Relaxed crystal structures

SrCa3O4 (C2/m), relaxed in r2SCAN+U:
{"group": "C2/m", "cell": {"a": 11.467, "b": 3.453, "c": 6.002, "beta": 100.07}, "sites": [["Ca", "2a", 0, 0, 0], ["Ca", "4i", 0.2512, 0, 0.7542], ["Sr", "2d", 0, 0.5, 0.5], ["O", "4i", 0.1314, 0, 0.3667], ["O", "4i", 0.3741, 0, 0.1153]]}
